Relaxed point defects in In4As3P (P-43m)

Each is one defect in a periodic cell, named by the atoms that it adds and removes. Nearby atoms may have rearranged, and its site needn't be the most stable one. Unless it was free, the lattice is the bulk crystal's, which may come from another functional.

One interstitial F atom (As24FIn32P8), relaxed in r2SCAN with the lattice free:
65
Lattice="12.114 0 0 0 12.1237 0 0 0 12.1237" pbc="T T T"
F 2.998 0.009 0.002
P 6.101 0.009 0.002
P 12.008 0.009 0.002
As 2.998 3.126 0.002
As 9.055 3.058 0.002
P 6.046 6.071 0.002
P 12.063 6.071 0.002
As 2.998 9.016 0.002
As 9.055 9.083 0.002
In 1.561 1.402 1.395
In 4.435 10.739 1.395
In 7.542 1.506 1.498
In 4.544 4.611 1.501
In 10.611 4.561 1.51
In 1.451 7.531 1.501
In 7.498 7.58 1.51
In 10.567 10.636 1.498
As 0.018 2.996 2.989
As 6.024 3.039 3.031
As 9.055 6.071 3.027
As 5.977 9.146 2.989
As 12.085 9.103 3.031
As 2.998 0.009 3.118
As 9.055 0.009 3.051
As 2.998 6.071 3.056
In 4.544 1.508 4.603
In 10.611 1.517 4.554
In 1.437 4.566 4.558
In 7.519 4.579 4.572
In 4.558 7.576 4.558
In 10.59 7.562 4.572
In 1.451 10.633 4.603
In 7.498 10.624 4.554
P 6.046 0.009 6.063
P 12.063 0.009 6.063
As 9.055 3.034 6.063
As 2.998 3.063 6.063
P 6.03 6.071 6.063
P 12.079 6.071 6.063
As 2.998 9.078 6.063
As 9.055 9.107 6.063
In 1.451 1.508 7.523
In 4.544 10.633 7.523
In 7.498 1.517 7.573
In 4.558 4.566 7.569
In 10.59 4.579 7.555
In 1.437 7.576 7.569
In 7.519 7.562 7.555
In 10.611 10.624 7.573
As 2.998 0.009 9.009
As 9.055 0.009 9.076
As 5.977 2.996 9.138
As 12.085 3.039 9.096
As 2.998 6.071 9.071
As 9.055 6.071 9.1
As 0.018 9.146 9.138
As 6.024 9.103 9.096
In 10.567 1.506 10.628
In 1.451 4.611 10.626
In 7.498 4.561 10.617
In 4.544 7.531 10.626
In 10.611 7.58 10.617
In 7.542 10.636 10.628
In 4.435 1.402 10.732
In 1.561 10.739 10.732
